Relaxed surfaces of CoTaHf10Ba12O36 (R3m)

Miller indices refer to the conventional cell with roughly a = 5.9 Å, c = 86.8 Å. A slab's termination, or an adsorbate's site, needn't be the most stable one. Unless it was free, the lattice is the bulk crystal's, which may come from another functional.

A (1 0 -1 10) slab (36 Ba, 3 Co, 30 Hf, 108 O and 3 Ta atoms), relaxed in r2SCAN+rVV10 with the first 71 atoms held:
180
Lattice="5.8814 0 0 0 33.4982 0 0 0 29.1344" pbc="T T F"
Ba 2.941 1.623 12.185
Hf 2.941 28.476 12.153
O 2.941 4.873 12.291
O 1.48 29.929 12.278
O 4.402 29.929 12.278
Ba 0 4.635 12.384
O 1.34 32.933 12.4
O 4.541 32.933 12.4
O 0 7.75 12.528
Ba 2.941 7.812 12.486
Hf 0 31.316 12.453
Ba 0 10.719 12.746
O 2.941 10.676 12.768
O 0 13.612 13.009
Ba 2.941 13.639 12.998
Ba 0 16.581 13.238
O 2.941 16.548 13.253
O 0 19.483 13.496
Ba 2.941 19.517 13.481
O 2.941 22.42 13.74
Ba 0 22.46 13.721
O 0 25.359 13.982
Ba 2.941 25.38 13.973
Ba 0 28.281 14.237
O 2.941 28.286 14.225
O 1.607 3.282 14.256
O 4.275 3.282 14.256
Ta 2.941 4.758 14.281
Ba 2.941 31.474 14.329
O 1.505 6.133 14.434
O 4.376 6.133 14.434
O 0 31.228 14.487
Ba 0 0.925 14.565
Hf 0 7.611 14.573
O 1.465 9.037 14.716
O 4.416 9.037 14.716
O 2.941 0.839 14.789
Hf 2.941 10.507 14.84
O 1.468 11.969 14.967
O 4.413 11.969 14.967
Hf 0 13.46 15.073
O 1.474 14.906 15.21
O 4.407 14.906 15.21
Hf 2.941 16.397 15.316
Co 2.941 2.608 15.545
O 1.467 17.842 15.453
O 4.415 17.842 15.453
Hf 0 19.331 15.56
O 1.474 20.777 15.697
O 4.407 20.777 15.697
Hf 2.941 22.265 15.805
O 1.467 23.713 15.94
O 4.414 23.713 15.94
Hf 0 25.201 16.048
O 2.941 4.453 16.247
O 1.473 26.652 16.182
O 4.408 26.652 16.182
Hf 2.941 28.156 16.28
O 1.463 29.583 16.431
O 4.418 29.583 16.431
Hf 0 31.057 16.544
Ba 0 4.204 16.576
O 0 7.454 16.682
O 1.461 32.51 16.668
O 4.42 32.51 16.668
Hf 2.941 0.399 16.844
O 1.6 2.016 16.791
O 4.281 2.016 16.791
Ba 2.941 7.217 16.774
O 2.941 10.332 16.919
Ba 0 10.393 16.876
O 0 2.574 7.955
O 2.941 5.02 8.147
Ba 2.941 2.277 8.17
Ba 0 5.239 8.238
O 0 8.168 8.384
Ba 2.941 8.17 8.504
O 2.941 10.971 8.611
Ba 0 11.014 8.734
O 0 14.002 8.856
Ba 2.941 14.014 8.973
O 2.941 16.846 9.095
Ba 0 16.915 9.217
O 0 19.856 9.344
Ba 2.941 19.882 9.461
O 2.941 22.68 9.577
Ba 0 22.769 9.704
O 1.376 0.725 9.849
O 4.505 0.725 9.849
Ta 0 2.148 9.826
O 0 25.79 9.84
Ba 2.941 25.794 9.954
O 1.433 3.565 10.115
O 4.449 3.565 10.115
O 2.941 28.494 10.1
Hf 2.941 5.019 10.178
Ba 0 28.621 10.207
O 1.488 6.491 10.266
O 4.393 6.491 10.266
Hf 0 7.934 10.42
O 0 31.685 10.408
Ba 2.941 31.916 10.411
O 1.468 9.409 10.567
O 4.413 9.409 10.567
Hf 2.941 10.887 10.645
O 1.471 12.34 10.775
O 4.411 12.34 10.775
Hf 0 13.818 10.877
O 1.472 15.267 11.044
O 4.409 15.267 11.044
Co 0 0.013 11.124
Hf 2.941 16.749 11.128
O 1.468 18.2 11.262
O 4.414 18.2 11.262
Hf 0 19.684 11.373
O 1.471 21.133 11.531
O 4.41 21.133 11.531
Hf 2.941 22.619 11.609
O 1.464 24.065 11.733
O 4.418 24.065 11.733
O 0 1.82 11.841
Hf 0 25.552 11.864
O 1.466 26.996 12.053
O 4.415 26.996 12.053
O 0 13.282 17.164
Ba 2.941 13.323 17.227
O 2.941 16.204 17.415
Ba 0 16.235 17.488
O 0 19.136 17.658
Ba 2.941 19.161 17.735
O 2.941 22.069 17.901
Ba 0 22.091 17.978
O 0 25 18.143
Ba 2.941 25.027 18.216
O 2.941 27.929 18.383
Ba 0 27.946 18.469
O 1.329 5.875 18.626
O 4.553 5.875 18.626
O 0 30.87 18.622
Ba 2.941 30.843 18.727
Ba 0 0.437 18.837
Ta 0 7.417 18.762
O 1.497 8.724 18.821
O 4.384 8.724 18.821
O 2.941 0.295 18.887
Hf 2.941 10.261 18.853
Ba 2.941 3.408 19.016
O 1.464 11.648 19.036
O 4.417 11.648 19.036
Hf 0 13.146 19.12
O 0 3.295 19.176
O 1.474 14.57 19.292
O 4.407 14.57 19.292
Hf 2.941 16.072 19.374
O 1.467 17.5 19.54
O 4.415 17.5 19.54
Hf 0 19 19.618
O 1.474 20.43 19.783
O 4.408 20.43 19.783
Co 0 5.149 19.886
Hf 2.941 21.93 19.86
O 1.467 23.36 20.026
O 4.415 23.36 20.026
Hf 0 24.856 20.103
O 1.473 26.287 20.27
O 4.408 26.287 20.27
Hf 2.941 27.783 20.344
O 1.467 29.216 20.503
O 4.414 29.216 20.503
O 0 6.942 20.612
Hf 0 30.728 20.578
O 1.476 32.131 20.746
O 4.406 32.131 20.746
Hf 2.941 0.116 20.838
Ba 2.941 6.476 20.834
O 1.478 1.519 21.03
O 4.404 1.519 21.03
Hf 0 2.922 21.123
O 1.337 4.497 21.074
O 4.544 4.497 21.074

A (1 0 -1 10) slab (36 Ba, 3 Co, 30 Hf, 108 O and 3 Ta atoms), relaxed in r2SCAN+rVV10 with the first 64 atoms held:
180
Lattice="5.8814 0 0 0 33.4982 0 0 0 28.742" pbc="T T F"
Ba 0 0.393 12.038
O 2.941 0.35 12.06
O 0 3.286 12.302
Ba 2.941 3.313 12.291
O 2.941 6.222 12.545
Ba 0 6.254 12.531
O 0 9.157 12.789
Ba 2.941 9.191 12.774
Ba 0 12.133 13.013
O 2.941 12.093 13.032
O 0 15.033 13.275
Ba 2.941 15.054 13.266
Ba 0 17.955 13.529
O 2.941 17.96 13.518
O 1.607 26.454 13.548
O 4.275 26.454 13.548
Ba 2.941 21.148 13.622
Ta 2.941 27.93 13.574
O 1.505 29.305 13.726
O 4.376 29.305 13.726
O 0 20.901 13.779
Ba 0 24.097 13.858
Hf 0 30.783 13.866
O 1.465 32.209 14.008
O 4.416 32.209 14.008
Hf 2.941 0.18 14.132
O 2.941 24.011 14.082
O 1.468 1.643 14.259
O 4.413 1.643 14.259
Hf 0 3.134 14.365
O 1.474 4.58 14.502
O 4.407 4.58 14.502
Hf 2.941 6.071 14.608
O 1.467 7.516 14.746
O 4.415 7.516 14.746
Co 2.941 25.78 14.837
Hf 0 9.005 14.853
O 1.474 10.451 14.99
O 4.407 10.451 14.99
Hf 2.941 11.939 15.097
O 1.467 13.387 15.233
O 4.414 13.387 15.233
Hf 0 14.875 15.34
O 1.473 16.326 15.474
O 4.408 16.326 15.474
O 2.941 27.625 15.54
Hf 2.941 17.83 15.573
O 1.463 19.256 15.723
O 4.418 19.256 15.723
Hf 0 20.731 15.836
Ba 0 27.376 15.868
O 1.461 22.184 15.961
O 4.42 22.184 15.961
O 0 30.626 15.974
Hf 2.941 23.571 16.136
O 1.6 25.188 16.083
O 4.281 25.188 16.083
Ba 2.941 30.389 16.067
O 2.941 0.006 16.211
Ba 0 0.067 16.169
Ba 2.941 2.975 16.429
O 0 2.932 16.451
Ba 0 5.894 16.682
O 2.941 5.868 16.692
O 2.941 1.047 7.933
Ba 0 0.905 8.038
O 0 3.566 8.161
Ba 2.941 3.645 8.273
O 2.941 6.639 8.402
Ba 0 6.59 8.523
O 0 9.509 8.639
Ba 2.941 9.503 8.746
O 2.941 12.391 8.87
Ba 0 12.429 8.995
O 0 15.454 9.129
Ba 2.941 15.415 9.233
O 1.3 23.971 9.231
O 4.581 23.971 9.231
O 1.437 26.787 9.321
O 4.444 26.787 9.321
O 2.941 18.104 9.35
Ta 0 25.441 9.379
Ba 0 18.237 9.464
Ba 2.941 21.8 9.58
Hf 2.941 28.211 9.599
O 0 21.456 9.687
O 1.49 29.642 9.655
O 4.391 29.642 9.655
Hf 2.941 0.502 9.832
Hf 0 31.031 9.844
O 1.387 32.581 9.755
O 4.494 32.581 9.755
O 1.464 1.992 10.137
O 4.418 1.992 10.137
Hf 0 3.472 10.211
O 1.463 4.954 10.316
O 4.419 4.954 10.316
Hf 2.941 6.419 10.422
Co 0 23.205 10.431
O 1.467 7.879 10.582
O 4.414 7.879 10.582
Hf 0 9.352 10.667
O 1.468 10.81 10.822
O 4.413 10.81 10.822
Hf 2.941 12.285 10.892
O 1.462 13.735 11.036
O 4.419 13.735 11.036
Hf 0 15.223 11.153
O 0 25.15 11.224
O 1.467 16.666 11.338
O 4.415 16.666 11.338
Hf 2.941 18.161 11.368
O 1.459 19.585 11.515
O 4.422 19.585 11.515
Ba 2.941 24.858 11.48
O 2.941 28.027 11.552
Hf 0 20.987 11.72
O 1.361 22.6 11.676
O 4.52 22.6 11.676
Ba 0 27.907 11.684
Ba 2.941 31.083 11.744
O 0 30.917 11.789
O 0 8.792 16.953
Ba 2.941 8.769 16.994
Ba 0 11.785 17.239
O 2.941 11.759 17.192
O 0 14.681 17.441
Ba 2.941 14.709 17.494
Ba 0 17.619 17.749
O 2.941 17.612 17.685
O 0 20.56 17.921
O 1.346 29.021 17.935
O 4.535 29.021 17.935
Ba 2.941 20.512 18.012
Ta 0 30.51 17.989
O 1.422 31.874 18.087
O 4.459 31.874 18.087
O 2.941 23.485 18.184
Ba 0 23.598 18.152
Hf 2.941 33.329 18.337
O 1.457 1.272 18.408
O 4.424 1.272 18.408
Ba 2.941 26.594 18.379
Hf 0 2.785 18.532
O 0 26.523 18.514
O 1.464 4.239 18.614
O 4.417 4.239 18.614
Hf 2.941 5.771 18.907
Hf 0 8.73 18.902
O 1.381 7.152 19.002
O 4.5 7.152 19.002
O 1.485 10.115 19.073
O 4.397 10.115 19.073
Hf 2.941 11.618 19.141
Co 0 28.349 19.238
O 1.465 13.044 19.324
O 4.416 13.044 19.324
Hf 0 14.535 19.397
O 1.472 15.976 19.57
O 4.409 15.976 19.57
Hf 2.941 17.458 19.64
O 1.469 18.91 19.802
O 4.412 18.91 19.802
Hf 0 20.401 19.872
O 0 30.222 19.924
O 1.47 21.833 20.042
O 4.411 21.833 20.042
Hf 2.941 23.293 20.132
Ba 2.941 29.781 20.136
Ba 0 33.25 20.249
O 1.484 24.726 20.331
O 4.398 24.726 20.331
O 2.941 33.147 20.327
O 1.327 27.717 20.419
O 4.554 27.717 20.419
Ba 2.941 2.626 20.464
Hf 0 26.113 20.454
O 0 2.6 20.577
Ba 0 5.367 20.69
O 2.941 5.202 20.803

A (1 0 -1 13) slab (36 Ba, 3 Co, 30 Hf, 108 O and 3 Ta atoms), relaxed in r2SCAN+rVV10 with the first 62 atoms held:
180
Lattice="5.8814 0 0 -2.9407 36.346 0 0 0 27.8182" pbc="T T F"
Ba 2.941 12.929 11.825
Ba 0 9.974 11.947
O 2.941 9.748 12.133
O 0 12.872 12.058
O 0 6.796 12.229
Ba 2.941 6.793 12.241
Ba 0 3.882 12.329
O 2.941 3.861 12.341
Ba 2.941 0.952 12.432
O 0 0.914 12.455
Ba 2.941 34.348 12.549
Co 0 14.719 12.594
O 0 34.316 12.568
Ba 0 31.403 12.663
O 2.941 31.373 12.681
O 0 28.429 12.794
Ba 2.941 28.454 12.78
Ba 0 25.526 12.882
O 2.941 25.486 12.909
O 0 22.552 13.025
Ba 2.941 22.608 12.975
O 0 16.635 13.068
O 2.941 19.667 13.137
Ba 0 19.442 13.257
Ba 2.941 16.428 13.425
O 1.34 14.282 13.902
O 4.541 14.282 13.902
O 1.48 11.285 14.144
O 4.402 11.285 14.144
Hf 0 12.683 14.15
Hf 2.941 9.828 14.196
Hf 0 6.916 14.284
O 1.477 8.35 14.261
O 4.404 8.35 14.261
Hf 2.941 3.955 14.411
O 1.468 5.411 14.368
O 4.414 5.411 14.368
Hf 0 1.01 14.524
O 1.474 2.465 14.483
O 4.408 2.465 14.483
Hf 0 34.414 14.636
O -1.474 35.867 14.597
O 1.474 35.867 14.597
Hf 2.941 31.472 14.747
O -1.467 32.923 14.709
O 1.467 32.923 14.709
O -1.474 29.98 14.822
O 1.474 29.98 14.822
O -1.468 27.034 14.936
O 1.468 27.034 14.936
Hf 0 28.528 14.861
O -1.465 24.094 15.041
O 1.465 24.094 15.041
Hf 2.941 25.567 14.987
Ta 2.941 19.793 15.126
O -1.505 21.177 15.112
O 1.505 21.177 15.112
Hf 0 22.661 15.072
O 1.607 18.325 15.279
O 4.275 18.325 15.279
Ba 0 16.023 15.871
Ba 2.941 13.067 15.993
O 0 6.325 8.108
O 2.941 10.072 8.094
O 2.941 3.719 8.18
Ba 2.941 6.65 8.151
O 0 0.641 8.296
Ba 0 3.793 8.284
Ba 2.941 0.85 8.406
O 0 34.111 8.405
O 2.941 31.161 8.516
Ba 2.941 34.254 8.507
O 0 28.226 8.63
Ba 0 31.298 8.624
O 2.941 25.338 8.741
Ba 2.941 28.332 8.736
Co 2.941 11.782 8.791
O 2.941 13.617 8.936
O 0 22.344 8.867
Ba 0 25.378 8.863
Ba 0 19.559 9.017
O 2.941 19.649 8.96
Ba 2.941 22.422 8.964
O 0 16.648 9.104
Ba 2.941 16.054 9.27
Ba 0 13.326 9.508
Hf 2.941 9.585 10.027
O 1.642 11.348 9.991
O 4.24 11.348 9.991
Hf 0 6.771 10.056
O 1.526 8.133 10.086
O 4.356 8.133 10.086
Hf 2.941 3.824 10.213
O 1.465 5.23 10.24
O 4.416 5.23 10.24
Hf 0 0.861 10.314
O 1.49 2.276 10.285
O 4.392 2.276 10.285
Hf 0 34.264 10.429
O -1.479 35.692 10.422
O 1.479 35.692 10.422
Hf 2.941 31.317 10.536
O -1.461 32.754 10.523
O 1.461 32.754 10.523
Hf 0 28.375 10.649
O -1.476 29.818 10.638
O 1.476 29.818 10.638
Hf 2.941 25.429 10.759
O -1.466 26.882 10.761
O 1.466 26.882 10.761
Hf 2.941 19.548 10.945
Hf 0 22.461 10.898
O -1.468 23.946 10.864
O 1.468 23.946 10.864
Ta 0 16.723 11.006
O -1.476 21.012 11.014
O 1.476 21.012 11.014
O -1.426 18.111 11.065
O 1.426 18.111 11.065
O 1.332 15.236 11.238
O 4.549 15.236 11.238
O 0 12.935 16.185
O 2.941 15.986 16.214
O 2.941 9.942 16.287
O 0 6.974 16.418
Ba 0 9.87 16.364
O 2.941 4.024 16.528
Ba 2.941 6.974 16.461
O 0 1.074 16.638
Ba 0 4.05 16.566
Ba 2.941 1.104 16.69
Co 2.941 17.865 16.723
O 0 34.468 16.751
Ba 2.941 34.509 16.805
O 2.941 31.515 16.866
Ba 0 31.568 16.915
O 0 28.565 16.981
Ba 2.941 28.626 17.022
O 2.941 19.761 17.129
O 2.941 25.592 17.101
Ba 0 25.696 17.127
O 0 22.713 17.174
Ba 0 19.513 17.296
Ba 2.941 22.623 17.341
Hf 0 12.909 18.134
O 1.669 17.493 18.071
O 4.212 17.493 18.071
Hf 2.941 10.021 18.228
O 1.471 11.499 18.23
O 4.411 11.499 18.23
O 1.442 14.431 18.213
O 4.439 14.431 18.213
Hf 2.941 15.727 18.16
Hf 0 7.053 18.37
O 1.468 8.547 18.351
O 4.413 8.547 18.351
Hf 2.941 4.112 18.482
O 1.471 5.583 18.482
O 4.411 5.583 18.482
Hf 0 1.173 18.593
O 1.472 2.626 18.591
O 4.409 2.626 18.591
Hf 0 34.575 18.706
O -1.473 36.016 18.702
O 1.473 36.016 18.702
Hf 2.941 31.63 18.819
O -1.466 33.059 18.816
O 1.466 33.059 18.816
Hf 0 28.686 18.934
O -1.475 30.101 18.932
O 1.475 30.101 18.932
Hf 2.941 25.734 19.043
O -1.469 27.138 19.042
O 1.469 27.138 19.042
Ta 0 22.759 19.05
O -1.433 24.179 19.156
O 1.433 24.179 19.156
O -1.329 21.39 19.25
O 1.329 21.39 19.25
Ba 2.941 19.479 19.646

A (10-17) slab (36 Ba, 3 Co, 30 Hf, 108 O and 3 Ta atoms), relaxed in r2SCAN+rVV10 with the first 75 atoms held:
180
Lattice="5.8814 0 0 -2.9407 31.2269 0 0 0 29.9304" pbc="T T F"
Ba 0 18.001 12.198
O 2.941 17.959 12.211
Hf 0 26.948 12.188
O 0 31.044 12.167
Hf 0 8.901 12.271
O -1.34 28.556 12.363
O 1.34 28.556 12.363
Ba 2.941 30.752 12.458
O 1.474 10.313 12.61
O 4.407 10.313 12.61
Hf 2.941 11.774 12.924
O 0 20.834 12.864
Ba 2.941 20.857 12.858
O 0 2.728 13.019
Ba 2.941 2.48 13.078
O 1.467 13.186 13.264
O 4.415 13.186 13.264
Ba 0 23.692 13.528
O 2.941 23.698 13.516
Ba 0 5.61 13.625
Hf 0 14.645 13.579
O 2.941 5.544 13.659
O -1.474 16.057 13.918
O 1.474 16.057 13.918
Ba 2.941 26.84 14.068
Hf 2.941 17.515 14.234
O 0 26.574 14.189
O 0 8.407 14.308
Ba 2.941 8.453 14.292
O -1.467 18.93 14.572
O 1.467 18.93 14.572
O 1.334 0.877 14.741
O 4.548 0.877 14.741
Ba 0 29.726 14.716
Hf 0 20.388 14.887
O 2.941 29.61 14.926
Ta 0 2.334 14.974
Ba 0 11.308 14.952
O 2.941 11.28 14.959
O -1.473 21.805 15.224
O 1.473 21.805 15.224
O 1.435 3.674 15.318
O 4.446 3.674 15.318
Hf 2.941 23.281 15.533
O 0 14.153 15.613
Ba 2.941 14.186 15.604
Hf 2.941 5.118 15.664
Co 0 0.029 15.923
O -1.463 24.672 15.883
O 1.463 24.672 15.883
O 1.475 6.51 16.006
O 4.406 6.51 16.006
Hf 0 26.116 16.202
Hf 0 7.948 16.335
O 2.941 17.024 16.267
Ba 0 17.06 16.257
O -1.461 27.537 16.529
O 1.461 27.537 16.529
O 1.472 9.378 16.666
O 4.409 9.378 16.666
O 0 1.756 16.877
O 0 19.897 16.921
Ba 2.941 19.939 16.908
Hf 2.941 28.886 16.898
Hf 2.941 10.839 16.981
O -1.6 30.494 17.073
O 1.6 30.494 17.073
Ba 2.941 1.464 17.168
O 1.467 12.252 17.32
O 4.415 12.252 17.32
Hf 0 13.713 17.635
Ba 0 22.795 17.568
O 2.941 22.773 17.575
O 2.941 4.667 17.729
Ba 0 4.419 17.788
O 0.001 8.313 7.633
O 2.955 19.212 8.217
Hf 0 10.06 8.343
Ba -0.009 19.091 8.299
O 2.949 1.063 8.406
O 1.589 11.207 8.499
O 4.292 11.206 8.497
Ba -0.004 0.749 8.577
O -0.007 21.706 8.808
O -0.002 3.511 8.943
Ba 2.94 21.775 8.927
Ba 2.941 3.674 9.036
Hf 2.941 12.699 8.998
O 1.458 14.075 9.238
O 4.424 14.075 9.237
Ba 0 6.484 9.412
O 2.967 24.573 9.447
O 2.942 6.498 9.617
Hf 0 15.491 9.617
Ba -0.017 24.597 9.578
O -1.398 16.996 9.748
O 1.396 16.999 9.743
Hf 2.94 18.421 10.02
O -1.375 30.205 10.038
O 1.374 30.204 10.039
Ta 2.94 0.399 10.201
Ba 2.941 9.202 10.212
O -0.001 9.45 10.229
O -0.002 27.623 10.224
Ba 2.941 27.834 10.236
O -1.454 19.829 10.534
O 1.456 19.833 10.527
O 1.501 1.751 10.667
O 4.382 1.75 10.672
Hf -0.001 21.303 10.826
Hf -0.001 3.202 10.944
O 2.941 12.21 10.886
Ba 0 12.259 10.948
O 1.458 22.743 11.14
O -1.46 22.738 11.151
Co 0 29.327 11.193
O 1.471 4.598 11.278
O 4.412 4.599 11.28
Hf 2.939 24.197 11.433
O 0.001 15.09 11.528
Ba 2.941 15.236 11.534
Hf 2.941 6.019 11.57
O -1.473 25.596 11.808
O 1.474 25.598 11.798
O 1.468 7.499 11.922
O 4.413 7.5 11.923
O 1.479 15.073 17.962
O 4.402 15.073 17.963
O 0.001 25.628 18.231
Ba 2.941 7.467 18.348
Ba 2.941 25.531 18.297
O 0 7.544 18.374
Hf 2.94 16.584 18.36
O -1.471 17.987 18.623
O 1.47 17.987 18.623
Ba 0 28.696 18.829
O 2.941 28.532 18.908
O 2.94 10.341 19.018
Ba 0 10.378 18.957
Hf -0.001 19.436 18.968
O -1.465 20.88 19.241
O 1.467 20.879 19.245
O 1.607 2.841 19.447
O 4.274 2.841 19.446
Ba 0 0.337 19.459
O 2.941 0.216 19.627
O 0.002 13.128 19.674
Ba 2.941 13.441 19.716
Hf 2.94 22.344 19.746
Ta 2.941 4.324 19.785
O 1.449 5.644 20.011
O 4.432 5.644 20.011
O -1.384 23.71 20.021
O 1.382 23.708 20.024
Hf 0 25.29 20.149
Hf 0 7.138 20.27
O 2.94 16.03 20.287
Ba -0.001 16.194 20.535
O -1.489 26.61 20.511
O 1.49 26.61 20.511
Co 2.941 1.942 20.595
O 1.459 8.499 20.678
O 4.422 8.499 20.679
Hf 2.941 28.063 20.802
Hf 2.94 9.908 20.918
Ba 2.94 19.045 20.873
O -0.002 19.023 20.976
O -1.477 29.423 21.21
O 1.477 29.422 21.21
O 1.584 11.372 21.409
O 4.298 11.373 21.405
Ba -0.005 21.708 21.461
Hf 0 30.783 21.5
O 2.941 3.626 21.562
Hf 0 12.541 21.561
O 2.95 21.527 21.551
O 1.607 1.133 21.677
O 4.274 1.134 21.677
Ba 0 3.108 21.726
O -0.002 14.278 22.274
